Relaxed surfaces of Hf3TiC4 (Pm-3m)

Miller indices refer to the conventional cell with roughly a = 4.6 Å. A slab's termination, or an adsorbate's site, needn't be the most stable one. Unless it was free, the lattice is the bulk crystal's, which may come from another functional.

A (100) slab (12 C, 9 Hf and 3 Ti atoms), relaxed in r2SCAN with the first 8 atoms held:
24
Lattice="4.5754 0 0 0 4.5754 0 0 0 26.4386" pbc="T T F"
Ti 0 0 12.075
C 2.288 0 12.075
C 0 2.288 12.075
Hf 2.288 2.288 12.075
C 0 0 14.363
Hf 2.288 0 14.363
Hf 0 2.288 14.363
C 2.288 2.288 14.363
C 2.288 0 7.508
C 0 2.288 7.508
Hf 2.288 2.288 7.534
Ti 0 0 7.674
C 0 0 9.778
Hf 2.288 0 9.81
Hf 0 2.288 9.81
C 2.288 2.288 9.766
Ti 0 0 16.625
Hf 2.288 2.288 16.626
C 2.288 0 16.662
C 0 2.288 16.662
C 0 0 18.869
Hf 2.288 0 18.855
Hf 0 2.288 18.855
C 2.288 2.288 18.973
